Relaxed structures from a DFT study of Th at the coincidence interface of Ir(111) with Ti(0001)

They can include metastable forms and reference structures, such as a clean host or a free molecule. Learned potentials proposed many of the starting structures, and made any amorphous part.

A periodic cell (Ir95ThTi52), relaxed in r2SCAN with the first 29 atoms held:
148
Lattice="10.8748 0 0 -5.4374 9.4178 0 -5.4374 3.1393 22.3239" pbc="T T T"
Ti -0.002 6.284 19.04
Ti -1.006 3.312 19.089
Ti 2.098 4.224 19.104
Ti -5.723 4.814 19.077
Ti -2.835 5.494 19.104
Ti 3.073 6.9 19.089
Ti -4.778 7.693 19.085
Ti -2.073 8.639 19.089
Ti 0.731 9.132 19.104
Ti -7.268 9.715 19.085
Ti -4.272 10.86 19.085
Ti -1.306 11.481 19.077
Ti -9.289 11.973 19.077
Ir 2.733 3.051 21.202
Ir 5.435 3.144 21.175
Ir -2.685 3.217 21.197
Ir 0.084 3.154 21.236
Ir -4.169 5.532 21.202
Ir -1.327 5.504 21.198
Ir 1.336 5.526 21.198
Ir 3.996 5.493 21.197
Ir -2.755 7.774 21.236
Ir -0.015 7.821 21.198
Ir 2.666 7.923 21.236
Ir -1.316 10.141 21.197
Ir 1.43 10.268 21.202
Ir -5.53 7.881 21.323
Ir -4.059 10.115 21.323
Ir -6.73 10.272 21.323
Ir -0.019 1.562 1.16
Ir 2.699 1.582 1.169
Ir 5.458 1.573 1.161
Ir 8.159 1.555 1.162
Ir -1.401 3.918 1.188
Ir 1.318 3.916 1.186
Ir 4.065 3.911 1.16
Ir 6.781 3.945 1.161
Ir -2.71 6.331 1.183
Ir 0.001 6.287 1.224
Ir 2.747 6.254 1.193
Ir 5.45 6.297 1.165
Ir 1.394 8.611 1.191
Ir 4.094 8.629 1.169
Ir -4.078 8.66 1.16
Ir -1.345 8.679 1.187
Ir 1.357 0.799 3.373
Ir 4.082 0.809 3.381
Ir 6.799 0.789 3.388
Ir 9.511 0.785 3.38
Ir -0.04 3.147 3.352
Ir 2.716 3.146 3.383
Ir 8.142 3.138 3.387
Ir 5.455 3.157 3.352
Ir -1.368 5.502 3.393
Ir 1.365 5.492 3.396
Ir 4.091 5.49 3.386
Ir 6.8 5.505 3.391
Ir 2.734 7.842 3.389
Ir -2.716 7.853 3.351
Ir 0.008 7.863 3.395
Ir 5.446 7.856 3.381
Ir -1.362 2.369 5.59
Ir 1.348 2.356 5.566
Ir 4.094 2.358 5.586
Ir 6.803 2.372 5.598
Ir -2.731 4.722 5.607
Ir -0.015 4.706 5.574
Ir 2.719 4.684 5.601
Ir 5.44 4.709 5.594
Ir -4.081 7.072 5.586
Ir -1.369 7.075 5.574
Ir 1.371 7.069 5.591
Ir 4.08 7.064 5.595
Ir -5.428 9.43 5.595
Ir -2.714 9.416 5.571
Ir 0.012 9.441 5.601
Ir 2.734 9.431 5.599
Ir -0.101 1.565 7.816
Ir 5.538 1.566 7.824
Ir 6.781 3.935 7.835
Ir -1.389 3.95 7.816
Ir 1.307 3.957 7.764
Ir 4.118 3.979 7.79
Ir 2.713 6.245 7.796
Ir -2.742 6.312 7.802
Ir 0.001 6.277 7.767
Ir 5.425 6.269 7.845
Ir -4.136 8.576 7.793
Ir -1.259 8.58 7.759
Ir 1.405 8.645 7.806
Ir 4.083 8.613 7.826
Ir 8.157 1.589 7.854
Th 2.724 1.55 8.108
Ir 1.301 5.453 9.976
Ir -1.373 5.604 10.007
Ir 0.091 7.834 10.012
Ir -0.061 3.142 10.142
Ir -2.729 3.249 10.132
Ir 4.009 5.436 10.136
Ir -4.119 5.572 10.134
Ir 2.767 7.785 10.08
Ir -5.431 7.895 10.148
Ir -2.674 7.955 10.064
Ir -6.783 10.182 10.122
Ir 5.429 3.143 10.189
Ir 1.455 10.23 10.172
Ir 2.658 3.162 10.424
Ir -1.171 10.147 10.405
Ir -4.182 10.201 10.445
Ti -2.108 2.056 12.226
Ti -1.176 4.836 12.246
Ti 1.843 5.935 12.238
Ti 4.716 6.54 12.235
Ti -3.381 7.103 12.222
Ti -4.112 4.238 12.265
Ti -0.657 7.975 12.277
Ti 2.341 8.77 12.252
Ti 0.93 2.911 12.383
Ti 3.905 3.714 12.401
Ti -5.497 9.366 12.392
Ti -2.588 10.204 12.414
Ti 0.335 10.906 12.359
Ti -3.741 2.628 14.532
Ti -2.869 5.564 14.496
Ti 0.034 6.243 14.467
Ti 3.01 7.015 14.523
Ti 0.792 9.118 14.53
Ti -0.889 3.311 14.561
Ti 2.095 4.15 14.561
Ti 5.105 4.876 14.554
Ti -4.966 7.718 14.583
Ti -2.14 8.439 14.577
Ti -7.172 9.867 14.579
Ti -1.28 11.366 14.615
Ti -4.246 10.632 14.66
Ti 0.842 2.99 16.824
Ti -4.12 4.328 16.84
Ti -1.231 5.052 16.782
Ti 1.688 5.849 16.785
Ti -6.249 6.556 16.841
Ti -3.303 7.192 16.82
Ti -0.466 7.95 16.788
Ti 2.439 8.655 16.813
Ti 0.389 10.832 16.845
Ti -7.517 11.543 16.845
Ti 3.762 3.686 16.852
Ti -5.458 9.409 16.889
Ti -2.562 10.146 16.854

A periodic cell (Ir95ThTi52), relaxed in r2SCAN with the first 29 atoms held:
148
Lattice="10.8748 0 0 -5.4374 9.4178 0 -5.4374 3.1393 22.3239" pbc="T T T"
Ti -0.002 6.284 19.04
Ti -1.006 3.312 19.089
Ti 2.098 4.224 19.104
Ti -5.723 4.814 19.077
Ti -2.835 5.494 19.104
Ti 3.073 6.9 19.089
Ti -4.778 7.693 19.085
Ti -2.073 8.639 19.089
Ti 0.731 9.132 19.104
Ti -7.268 9.715 19.085
Ti -4.272 10.86 19.085
Ti -1.306 11.481 19.077
Ti -9.289 11.973 19.077
Ir 2.733 3.051 21.202
Ir 5.435 3.144 21.175
Ir -2.685 3.217 21.197
Ir 0.084 3.154 21.236
Ir -4.169 5.532 21.202
Ir -1.327 5.504 21.198
Ir 1.336 5.526 21.198
Ir 3.996 5.493 21.197
Ir -2.755 7.774 21.236
Ir -0.015 7.821 21.198
Ir 2.666 7.923 21.236
Ir -1.316 10.141 21.197
Ir 1.43 10.268 21.202
Ir -5.53 7.881 21.323
Ir -4.059 10.115 21.323
Ir -6.73 10.272 21.323
Ir 8.152 1.55 1.16
Ir -0.028 1.559 1.157
Ir 2.688 1.576 1.16
Ir 5.453 1.565 1.159
Ir -1.408 3.915 1.191
Ir 1.309 3.909 1.187
Ir 4.06 3.907 1.162
Ir 6.78 3.943 1.163
Ir 2.739 6.246 1.187
Ir -2.718 6.32 1.191
Ir -0.009 6.277 1.226
Ir 5.446 6.29 1.162
Ir 1.385 8.602 1.184
Ir 4.089 8.621 1.169
Ir -4.087 8.651 1.163
Ir -1.356 8.671 1.192
Ir 1.36 0.8 3.345
Ir 4.066 0.795 3.386
Ir 6.768 0.787 3.351
Ir 9.498 0.772 3.371
Ir -0.029 3.124 3.381
Ir 2.702 3.135 3.391
Ir 5.428 3.132 3.389
Ir 8.131 3.128 3.385
Ir -1.38 5.489 3.394
Ir 1.352 5.478 3.396
Ir 4.081 5.456 3.351
Ir 6.787 5.492 3.388
Ir -0.004 7.847 3.393
Ir 2.723 7.827 3.381
Ir 5.433 7.841 3.379
Ir -2.73 7.86 3.386
Ir -1.379 2.334 5.597
Ir 1.348 2.334 5.591
Ir 4.067 2.343 5.611
Ir 6.781 2.349 5.591
Ir -2.747 4.708 5.597
Ir -0.021 4.688 5.586
Ir 2.71 4.682 5.596
Ir 5.412 4.696 5.597
Ir 4.062 7.038 5.576
Ir -4.116 7.069 5.604
Ir -1.38 7.061 5.587
Ir 1.363 7.051 5.591
Ir -5.445 9.418 5.567
Ir -2.734 9.419 5.58
Ir -0.005 9.425 5.578
Ir 2.701 9.416 5.563
Ir 1.281 8.62 7.747
Ir 0.002 1.637 7.797
Ir 2.72 1.554 7.831
Ir 5.439 1.574 7.822
Ir 8.102 1.652 7.817
Ir -1.407 3.934 7.801
Ir 1.338 3.883 7.824
Ir 4.062 3.899 7.835
Ir 6.77 3.921 7.843
Ir -0.022 6.25 7.759
Ir 2.646 6.167 7.809
Ir 5.453 6.188 7.811
Ir -2.758 6.293 7.789
Ir -4.007 8.637 7.814
Ir -1.35 8.638 7.793
Th 4.059 8.61 8.092
Ir 0.036 7.781 9.949
Ir -1.404 5.541 9.983
Ir -0.095 3.12 10.079
Ir 2.687 3.052 10.126
Ir 5.437 3.125 10.145
Ir 1.265 5.402 10.081
Ir -4.11 5.526 10.122
Ir -2.686 7.903 10.099
Ir -1.269 10.149 10.115
Ir 1.441 10.116 10.109
Ir -4.137 10.182 10.138
Ir -2.74 3.171 10.189
Ir 4.012 5.44 10.162
Ir 2.642 7.691 10.407
Ir -5.333 7.82 10.418
Ir -6.791 10.234 10.435
Ti 1.038 2.99 12.235
Ti 3.866 3.714 12.249
Ti -0.566 8.074 12.23
Ti -2.571 10.207 12.209
Ti 0.352 10.921 12.22
Ti -4.112 4.24 12.263
Ti -1.079 4.925 12.259
Ti 1.844 5.976 12.343
Ti -3.314 7.068 12.294
Ti -1.981 2.198 12.396
Ti 4.674 6.533 12.36
Ti 2.51 8.915 12.433
Ti -5.373 9.425 12.427
Ti -3.763 2.607 14.544
Ti 2.135 4.162 14.518
Ti 5.094 4.831 14.54
Ti -2.848 5.496 14.515
Ti -0.002 6.343 14.49
Ti -2.121 8.509 14.524
Ti 0.784 9.192 14.54
Ti -1.262 11.376 14.493
Ti -0.748 3.398 14.577
Ti 3.004 7.054 14.624
Ti -4.933 7.724 14.62
Ti -4.15 10.706 14.582
Ti -7.052 9.911 14.67
Ti 0.871 2.972 16.822
Ti 3.773 3.676 16.839
Ti -4.12 4.336 16.844
Ti -1.208 5.061 16.798
Ti 1.684 5.837 16.793
Ti -3.258 7.199 16.809
Ti -0.45 7.981 16.788
Ti 2.434 8.687 16.828
Ti -2.529 10.162 16.832
Ti 0.379 10.858 16.845
Ti -7.509 11.578 16.848
Ti -6.218 6.555 16.851
Ti -5.4 9.425 16.891

A periodic cell (Ir95ThTi52), relaxed in r2SCAN with the first 29 atoms held:
148
Lattice="10.8748 0 0 -5.4374 9.4178 0 -5.4374 3.1393 22.3239" pbc="T T T"
Ti -0.002 6.284 19.04
Ti -1.006 3.312 19.089
Ti 2.098 4.224 19.104
Ti -5.723 4.814 19.077
Ti -2.835 5.494 19.104
Ti 3.073 6.9 19.089
Ti -4.778 7.693 19.085
Ti -2.073 8.639 19.089
Ti 0.731 9.132 19.104
Ti -7.268 9.715 19.085
Ti -4.272 10.86 19.085
Ti -1.306 11.481 19.077
Ti -9.289 11.973 19.077
Ir 2.733 3.051 21.202
Ir 5.435 3.144 21.175
Ir -2.685 3.217 21.197
Ir 0.084 3.154 21.236
Ir -4.169 5.532 21.202
Ir -1.327 5.504 21.198
Ir 1.336 5.526 21.198
Ir 3.996 5.493 21.197
Ir -2.755 7.774 21.236
Ir -0.015 7.821 21.198
Ir 2.666 7.923 21.236
Ir -1.316 10.141 21.197
Ir 1.43 10.268 21.202
Ir -5.53 7.881 21.323
Ir -4.059 10.115 21.323
Ir -6.73 10.272 21.323
Ir 8.159 1.542 1.159
Ir -0.014 1.555 1.161
Ir 2.705 1.576 1.162
Ir 5.46 1.568 1.161
Ir -1.399 3.913 1.186
Ir 1.323 3.909 1.19
Ir 4.068 3.905 1.166
Ir 6.786 3.941 1.163
Ir 2.752 6.244 1.191
Ir -2.708 6.32 1.182
Ir 0.005 6.278 1.221
Ir 5.454 6.288 1.164
Ir -4.073 8.65 1.161
Ir 1.397 8.601 1.185
Ir 4.099 8.618 1.16
Ir -1.341 8.671 1.196
Ir 1.343 0.796 3.345
Ir 4.089 0.792 3.386
Ir 6.823 0.783 3.355
Ir 9.516 0.764 3.384
Ir -0.01 3.124 3.384
Ir 2.723 3.132 3.388
Ir 5.443 3.13 3.392
Ir 8.146 3.124 3.385
Ir -1.365 5.465 3.357
Ir 1.37 5.481 3.395
Ir 4.096 5.479 3.388
Ir 6.803 5.489 3.381
Ir 2.742 7.83 3.385
Ir 5.449 7.841 3.372
Ir -2.708 7.861 3.377
Ir 0.016 7.851 3.393
Ir -1.355 2.337 5.589
Ir 1.361 2.324 5.579
Ir 4.091 2.324 5.612
Ir 6.811 2.342 5.602
Ir -2.721 4.697 5.572
Ir -0.002 4.685 5.569
Ir 2.728 4.681 5.601
Ir 5.437 4.697 5.604
Ir -1.347 7.047 5.565
Ir -4.072 7.066 5.584
Ir 1.376 7.062 5.592
Ir 4.09 7.05 5.6
Ir -5.43 9.409 5.583
Ir -2.718 9.409 5.571
Ir 0.028 9.415 5.596
Ir 2.735 9.414 5.604
Ir -2.798 6.207 7.733
Ir 0.096 6.193 7.733
Ir -0.006 1.55 7.829
Ir 2.701 1.614 7.789
Ir 5.485 1.623 7.826
Ir 8.161 1.57 7.829
Ir -1.378 3.926 7.768
Ir 1.362 3.868 7.803
Ir 4.09 3.89 7.827
Ir 6.787 3.915 7.836
Ir 2.739 6.226 7.812
Ir 5.436 6.25 7.836
Ir -4.144 8.616 7.79
Ir 1.479 8.604 7.817
Ir 4.104 8.599 7.854
Th -1.334 8.6 8.098
Ir -1.34 5.578 9.881
Ir 1.342 5.389 10.023
Ir -0.065 3.121 10.059
Ir 2.716 3.059 10.13
Ir -2.705 3.242 10.114
Ir 4.058 5.44 10.13
Ir 2.832 7.774 10.103
Ir -6.742 10.171 10.14
Ir -4.053 10.178 10.131
Ir 1.465 10.218 10.148
Ir 5.474 3.151 10.163
Ir -4.045 5.588 10.157
Ir -5.383 7.865 10.176
Ir 0.238 7.75 10.392
Ir -1.213 10.238 10.428
Ir -2.653 7.889 10.48
Ti -2.077 2.133 12.222
Ti 0.982 3.083 12.225
Ti -1.241 4.99 12.178
Ti 3.847 3.768 12.253
Ti -4.147 4.265 12.263
Ti 1.74 6.048 12.283
Ti 4.603 6.62 12.274
Ti 2.336 8.849 12.254
Ti -5.467 9.467 12.293
Ti -2.686 10.287 12.374
Ti 0.345 10.94 12.35
Ti -3.523 7.147 12.474
Ti -0.716 8.16 12.479
Ti -3.759 2.67 14.539
Ti -0.862 3.408 14.503
Ti 2.11 4.176 14.509
Ti 5.076 4.91 14.519
Ti -0.036 6.269 14.524
Ti -1.297 11.419 14.549
Ti -2.878 5.538 14.552
Ti 2.929 7.079 14.555
Ti -5.086 7.823 14.627
Ti 0.831 9.198 14.585
Ti -7.156 9.916 14.56
Ti -4.304 10.728 14.582
Ti -2.22 8.56 14.674
Ti 0.821 3.014 16.802
Ti 3.758 3.702 16.838
Ti -4.151 4.343 16.849
Ti -1.245 5.057 16.795
Ti 1.671 5.865 16.786
Ti -6.266 6.567 16.847
Ti -3.323 7.201 16.826
Ti -0.462 7.971 16.797
Ti 2.459 8.694 16.825
Ti 0.355 10.863 16.848
Ti -7.518 11.577 16.826
Ti -5.452 9.456 16.889
Ti -2.589 10.226 16.855

A periodic cell (Ir95ThTi52), relaxed in r2SCAN with the first 29 atoms held:
148
Lattice="10.8748 0 0 -5.4374 9.4178 0 -5.4374 3.1393 22.3239" pbc="T T T"
Ti -0.002 6.284 19.04
Ti -1.006 3.312 19.089
Ti 2.098 4.224 19.104
Ti -5.723 4.814 19.077
Ti -2.835 5.494 19.104
Ti 3.073 6.9 19.089
Ti -4.778 7.693 19.085
Ti -2.073 8.639 19.089
Ti 0.731 9.132 19.104
Ti -7.268 9.715 19.085
Ti -4.272 10.86 19.085
Ti -1.306 11.481 19.077
Ti -9.289 11.973 19.077
Ir 2.733 3.051 21.202
Ir 5.435 3.144 21.175
Ir -2.685 3.217 21.197
Ir 0.084 3.154 21.236
Ir -4.169 5.532 21.202
Ir -1.327 5.504 21.198
Ir 1.336 5.526 21.198
Ir 3.996 5.493 21.197
Ir -2.755 7.774 21.236
Ir -0.015 7.821 21.198
Ir 2.666 7.923 21.236
Ir -1.316 10.141 21.197
Ir 1.43 10.268 21.202
Ir -5.53 7.881 21.323
Ir -4.059 10.115 21.323
Ir -6.73 10.272 21.323
Ir -0.021 1.562 1.163
Ir 2.696 1.58 1.162
Ir 5.455 1.574 1.17
Ir 8.157 1.555 1.16
Ir -1.41 3.916 1.182
Ir 1.319 3.912 1.185
Ir 4.064 3.912 1.161
Ir 6.781 3.951 1.161
Ir -2.717 6.327 1.188
Ir -0.003 6.289 1.219
Ir 2.745 6.253 1.189
Ir 5.448 6.298 1.167
Ir 1.391 8.611 1.186
Ir 4.093 8.628 1.168
Ir -4.082 8.658 1.167
Ir -1.351 8.679 1.186
Ir 1.349 0.798 3.379
Ir 4.075 0.806 3.382
Ir 6.793 0.786 3.383
Ir 9.505 0.784 3.379
Ir -0.023 3.135 3.386
Ir 5.432 3.146 3.387
Ir 8.153 3.149 3.352
Ir 2.688 3.156 3.353
Ir -1.375 5.498 3.39
Ir 1.357 5.492 3.392
Ir 4.084 5.492 3.386
Ir 6.792 5.503 3.389
Ir 0.001 7.838 3.362
Ir 2.73 7.842 3.387
Ir -2.722 7.873 3.384
Ir 5.44 7.855 3.384
Ir -1.366 2.366 5.591
Ir 1.352 2.355 5.589
Ir 4.063 2.362 5.58
Ir 6.804 2.368 5.586
Ir -2.731 4.719 5.587
Ir -0.013 4.705 5.589
Ir 2.703 4.698 5.587
Ir 5.421 4.703 5.608
Ir -4.096 7.076 5.597
Ir -1.365 7.069 5.573
Ir 1.356 7.063 5.577
Ir 4.071 7.068 5.601
Ir -5.442 9.424 5.598
Ir -2.715 9.428 5.594
Ir 0.007 9.418 5.571
Ir 2.719 9.435 5.597
Ir 2.638 1.56 7.801
Ir 8.236 1.57 7.803
Ir 1.338 3.894 7.804
Ir -1.398 3.957 7.806
Ir 4.036 3.987 7.796
Ir 6.805 4.02 7.8
Ir 2.705 6.25 7.822
Ir -2.758 6.312 7.812
Ir -0.004 6.279 7.76
Ir 5.413 6.277 7.833
Ir -4.075 8.65 7.83
Ir -1.382 8.578 7.753
Ir 1.45 8.572 7.777
Ir 4.089 8.622 7.84
Ir -0.015 1.574 7.854
Th 5.452 1.574 8.098
Ir 1.283 5.45 10.01
Ir -1.382 5.589 10.002
Ir 0.059 7.848 9.964
Ir -0.084 3.141 10.106
Ir 2.693 3.087 10.135
Ir -2.743 3.234 10.126
Ir 3.993 5.445 10.134
Ir 2.753 7.787 10.135
Ir -5.424 7.89 10.122
Ir -2.692 7.928 10.082
Ir -6.762 10.183 10.135
Ir -4.127 5.558 10.166
Ir -4.089 10.21 10.189
Ir 5.441 3.218 10.428
Ir -1.309 10.162 10.42
Ir 1.493 10.168 10.422
Ti 4.741 6.548 12.226
Ti -3.335 7.076 12.246
Ti -2.073 2.079 12.25
Ti 0.996 2.946 12.258
Ti 3.818 3.73 12.341
Ti -1.134 4.875 12.251
Ti 1.855 5.973 12.255
Ti -0.613 8.031 12.257
Ti -5.441 9.412 12.31
Ti -4.066 4.236 12.352
Ti 2.438 8.768 12.356
Ti -2.644 10.193 12.394
Ti 0.292 10.911 12.452
Ti -0.849 3.339 14.543
Ti 2.057 4.154 14.525
Ti 5.087 4.86 14.538
Ti -2.854 5.578 14.528
Ti 0.029 6.295 14.467
Ti -3.705 2.612 14.582
Ti 3.039 6.988 14.556
Ti -4.958 7.752 14.556
Ti -2.112 8.48 14.563
Ti 0.807 9.114 14.58
Ti -7.104 9.879 14.591
Ti -4.264 10.662 14.607
Ti -1.326 11.403 14.618
Ti 0.849 2.979 16.816
Ti 3.756 3.705 16.848
Ti -4.125 4.329 16.844
Ti -1.215 5.049 16.783
Ti 1.68 5.847 16.785
Ti -6.217 6.557 16.842
Ti -3.293 7.208 16.815
Ti -0.465 7.95 16.796
Ti 2.45 8.666 16.817
Ti 0.378 10.837 16.849
Ti -7.495 11.549 16.849
Ti -5.441 9.406 16.891
Ti -2.566 10.156 16.852

A periodic cell (Ir95ThTi52), relaxed in r2SCAN with the first 29 atoms held:
148
Lattice="10.8748 0 0 -5.4374 9.4178 0 -5.4374 3.1393 22.3239" pbc="T T T"
Ti -0.002 6.284 19.04
Ti -1.006 3.312 19.089
Ti 2.098 4.224 19.104
Ti -5.723 4.814 19.077
Ti -2.835 5.494 19.104
Ti 3.073 6.9 19.089
Ti -4.778 7.693 19.085
Ti -2.073 8.639 19.089
Ti 0.731 9.132 19.104
Ti -7.268 9.715 19.085
Ti -4.272 10.86 19.085
Ti -1.306 11.481 19.077
Ti -9.289 11.973 19.077
Ir 2.733 3.051 21.202
Ir 5.435 3.144 21.175
Ir -2.685 3.217 21.197
Ir 0.084 3.154 21.236
Ir -4.169 5.532 21.202
Ir -1.327 5.504 21.198
Ir 1.336 5.526 21.198
Ir 3.996 5.493 21.197
Ir -2.755 7.774 21.236
Ir -0.015 7.821 21.198
Ir 2.666 7.923 21.236
Ir -1.316 10.141 21.197
Ir 1.43 10.268 21.202
Ir -5.53 7.881 21.323
Ir -4.059 10.115 21.323
Ir -6.73 10.272 21.323
Ir -0.029 1.562 1.159
Ir 2.693 1.578 1.16
Ir 5.452 1.57 1.165
Ir 8.15 1.552 1.167
Ir -1.41 3.914 1.186
Ir 1.309 3.91 1.192
Ir 4.058 3.905 1.161
Ir 6.778 3.943 1.164
Ir 2.738 6.247 1.187
Ir -2.716 6.322 1.187
Ir -0.008 6.282 1.221
Ir 5.441 6.291 1.164
Ir 1.384 8.609 1.191
Ir 4.086 8.625 1.168
Ir -4.087 8.658 1.16
Ir -1.354 8.677 1.189
Ir 1.34 0.772 3.345
Ir 4.067 0.801 3.385
Ir 6.786 0.78 3.389
Ir 9.499 0.78 3.381
Ir -0.03 3.131 3.382
Ir 2.702 3.139 3.383
Ir 5.425 3.139 3.388
Ir 8.131 3.134 3.388
Ir -1.402 5.504 3.362
Ir 1.349 5.483 3.388
Ir 4.098 5.494 3.351
Ir 6.787 5.495 3.387
Ir 2.721 7.835 3.384
Ir 5.431 7.849 3.386
Ir -2.728 7.867 3.385
Ir -0.005 7.854 3.392
Ir 1.343 2.336 5.581
Ir -1.368 2.36 5.606
Ir 4.059 2.356 5.604
Ir 6.787 2.358 5.603
Ir -2.747 4.72 5.597
Ir -0.031 4.707 5.566
Ir 2.713 4.701 5.574
Ir 5.42 4.714 5.59
Ir 1.348 7.045 5.588
Ir -4.106 7.069 5.601
Ir -1.389 7.064 5.576
Ir 4.068 7.055 5.586
Ir -5.448 9.415 5.592
Ir -2.741 9.418 5.578
Ir 0 9.425 5.592
Ir 2.717 9.42 5.594
Ir -0.065 6.327 7.74
Ir -0.096 1.5 7.813
Ir 2.776 1.496 7.798
Ir 5.44 1.57 7.821
Ir 8.124 1.572 7.826
Ir -1.488 3.928 7.817
Ir 4.149 3.895 7.804
Ir 6.758 3.925 7.846
Ir -2.771 6.301 7.802
Ir 2.731 6.314 7.759
Ir 5.403 6.262 7.827
Ir -4.085 8.648 7.826
Ir -1.342 8.637 7.788
Ir 1.376 8.628 7.787
Ir 4.06 8.598 7.844
Th 1.337 3.888 8.094
Ir 0.033 7.817 9.94
Ir -1.428 5.554 10.03
Ir -2.797 3.203 10.132
Ir 3.941 5.396 10.149
Ir -4.165 5.542 10.131
Ir 2.707 7.738 10.133
Ir -5.459 7.867 10.122
Ir -2.71 7.917 10.071
Ir -6.828 10.129 10.122
Ir -1.293 10.146 10.123
Ir -4.129 10.182 10.118
Ir 1.407 10.165 10.131
Ir 5.405 3.132 10.182
Ir -0.219 3.043 10.4
Ir 2.735 2.984 10.42
Ir 1.188 5.465 10.387
Ti 4.761 6.59 12.207
Ti -3.308 7.058 12.232
Ti -0.572 7.992 12.231
Ti -2.106 2.088 12.269
Ti -4.098 4.239 12.27
Ti -1.079 4.906 12.306
Ti 2.472 8.807 12.272
Ti -5.407 9.512 12.272
Ti -2.57 10.162 12.262
Ti 0.307 10.888 12.252
Ti 1.084 2.997 12.405
Ti 3.918 3.771 12.408
Ti 1.942 5.96 12.481
Ti -3.768 2.616 14.523
Ti 5.134 4.928 14.539
Ti -2.852 5.535 14.519
Ti 0.017 6.3 14.542
Ti -4.924 7.784 14.543
Ti -2.068 8.485 14.534
Ti 0.862 9.139 14.501
Ti -1.256 11.348 14.539
Ti -0.832 3.334 14.582
Ti 2.14 4.144 14.642
Ti 3.103 7.089 14.603
Ti -7.071 9.895 14.574
Ti -4.163 10.631 14.603
Ti 0.84 2.963 16.832
Ti 3.81 3.68 16.848
Ti -4.112 4.33 16.842
Ti -1.207 5.048 16.797
Ti 1.707 5.867 16.801
Ti -6.19 6.565 16.847
Ti -3.272 7.217 16.794
Ti -0.443 7.984 16.788
Ti 2.452 8.695 16.817
Ti -2.541 10.166 16.842
Ti 0.388 10.829 16.84
Ti -7.507 11.557 16.842
Ti -5.432 9.408 16.878

A periodic cell (Ir95ThTi52), relaxed in r2SCAN with the first 29 atoms held:
148
Lattice="10.8748 0 0 -5.4374 9.4178 0 -5.4374 3.1393 22.3239" pbc="T T T"
Ti -0.002 6.284 19.04
Ti -1.006 3.312 19.089
Ti 2.098 4.224 19.104
Ti -5.723 4.814 19.077
Ti -2.835 5.494 19.104
Ti 3.073 6.9 19.089
Ti -4.778 7.693 19.085
Ti -2.073 8.639 19.089
Ti 0.731 9.132 19.104
Ti -7.268 9.715 19.085
Ti -4.272 10.86 19.085
Ti -1.306 11.481 19.077
Ti -9.289 11.973 19.077
Ir 2.733 3.051 21.202
Ir 5.435 3.144 21.175
Ir -2.685 3.217 21.197
Ir 0.084 3.154 21.236
Ir -4.169 5.532 21.202
Ir -1.327 5.504 21.198
Ir 1.336 5.526 21.198
Ir 3.996 5.493 21.197
Ir -2.755 7.774 21.236
Ir -0.015 7.821 21.198
Ir 2.666 7.923 21.236
Ir -1.316 10.141 21.197
Ir 1.43 10.268 21.202
Ir -5.53 7.881 21.323
Ir -4.059 10.115 21.323
Ir -6.73 10.272 21.323
Ir -0.022 1.567 1.164
Ir 2.698 1.583 1.165
Ir 5.456 1.576 1.165
Ir 8.156 1.556 1.165
Ir -1.405 3.922 1.186
Ir 1.316 3.915 1.184
Ir 4.065 3.91 1.165
Ir 6.783 3.948 1.165
Ir -2.713 6.327 1.184
Ir -0.002 6.284 1.224
Ir 2.746 6.25 1.187
Ir 5.451 6.295 1.165
Ir 1.391 8.611 1.183
Ir 4.093 8.626 1.165
Ir -4.077 8.66 1.163
Ir -1.347 8.681 1.187
Ir 1.355 0.799 3.386
Ir 4.078 0.804 3.385
Ir 6.795 0.784 3.385
Ir 9.507 0.783 3.387
Ir -0.023 3.116 3.35
Ir 2.712 3.146 3.386
Ir 5.434 3.145 3.388
Ir 8.141 3.139 3.385
Ir -1.369 5.501 3.388
Ir 1.36 5.491 3.388
Ir 4.086 5.491 3.385
Ir 6.798 5.503 3.386
Ir -2.735 7.885 3.35
Ir 0.004 7.86 3.387
Ir 2.75 7.85 3.351
Ir 5.445 7.852 3.385
Ir 1.347 2.344 5.59
Ir -1.355 2.36 5.586
Ir 4.078 2.351 5.596
Ir 6.801 2.366 5.596
Ir -2.726 4.734 5.597
Ir -0.006 4.698 5.571
Ir 2.701 4.7 5.597
Ir 5.427 4.716 5.596
Ir -4.089 7.084 5.59
Ir -1.374 7.081 5.571
Ir 1.374 7.074 5.571
Ir 4.074 7.074 5.586
Ir -5.439 9.424 5.604
Ir -2.725 9.417 5.586
Ir 0.018 9.418 5.597
Ir 2.736 9.423 5.591
Ir -0.024 1.579 7.835
Ir 2.737 1.57 7.829
Ir 5.457 1.589 7.807
Ir 8.15 1.593 7.829
Ir 1.396 3.836 7.79
Ir -1.442 3.885 7.771
Ir 4.077 3.905 7.806
Ir 6.773 3.94 7.806
Ir 2.798 6.237 7.769
Ir -2.818 6.297 7.79
Ir 5.423 6.269 7.83
Ir 4.086 8.617 7.834
Ir -4.066 8.656 7.834
Ir -1.36 8.732 7.771
Ir 1.418 8.717 7.789
Th 0.001 6.284 8.072
Ir 2.694 3.061 10.115
Ir 5.436 3.145 10.144
Ir -2.744 3.223 10.092
Ir -0.106 3.152 10.086
Ir 4.021 5.439 10.088
Ir -4.143 5.559 10.116
Ir 2.763 7.76 10.082
Ir -5.428 7.884 10.139
Ir -2.665 7.942 10.084
Ir -6.777 10.182 10.141
Ir -4.114 10.203 10.141
Ir -1.284 10.193 10.088
Ir 1.442 10.231 10.112
Ir 1.358 5.346 10.38
Ir -1.495 5.578 10.374
Ir 0.128 7.936 10.376
Ti -2.067 2.098 12.214
Ti 1.027 2.946 12.229
Ti 3.837 3.732 12.244
Ti -4.122 4.229 12.245
Ti 4.653 6.579 12.215
Ti -3.398 7.056 12.228
Ti 2.378 8.83 12.229
Ti -2.583 10.156 12.216
Ti 0.288 10.871 12.242
Ti -5.434 9.418 12.3
Ti -1.035 4.885 12.501
Ti 1.719 6.075 12.509
Ti -0.681 7.855 12.506
Ti -3.748 2.627 14.494
Ti 5.038 4.858 14.496
Ti -2.921 5.576 14.549
Ti 0.855 9.158 14.549
Ti -1.286 11.353 14.495
Ti -0.822 3.237 14.586
Ti 2.073 4.096 14.55
Ti 3.05 7.089 14.586
Ti -4.976 7.718 14.563
Ti -2.223 8.512 14.587
Ti -7.137 9.871 14.564
Ti -4.194 10.665 14.563
Ti -0.002 6.274 14.711
Ti 0.837 2.982 16.824
Ti 3.766 3.668 16.834
Ti -4.148 4.326 16.833
Ti -1.277 4.986 16.809
Ti 1.757 5.826 16.806
Ti -6.21 6.551 16.84
Ti -3.279 7.205 16.823
Ti -0.485 8.033 16.806
Ti 2.436 8.66 16.824
Ti -2.567 10.186 16.841
Ti 0.378 10.85 16.832
Ti -7.538 11.526 16.84
Ti -5.439 9.42 16.858
